Relaxed crystal structures

KSn4Te5 (C2/m), relaxed in r2SCAN+rVV10:
{"group": "C2/m", "cell": {"a": 14.91, "b": 4.467, "c": 11.369, "beta": 120.5}, "sites": [["K", "2a", 0, 0, 0], ["Sn", "4i", 0.2024, 0, 0.7996], ["Sn", "4i", 0.3996, 0, 0.5983], ["Te", "2c", 0, 0, 0.5], ["Te", "4i", 0.2019, 0, 0.3174], ["Te", "4i", 0.3896, 0, 0.1132]]}

NaSn4Te5 (Immm), relaxed in r2SCAN+rVV10:
{"group": "Immm", "cell": {"a": 4.423, "b": 6.226, "c": 22.488}, "sites": [["Na", "2a", 0, 0, 0], ["Sn", "4i", 0, 0, 0.1969], ["Sn", "4i", 0, 0, 0.4016], ["Te", "2d", 0.5, 0, 0.5], ["Te", "4j", 0.5, 0, 0.1033], ["Te", "4j", 0.5, 0, 0.3017]]}
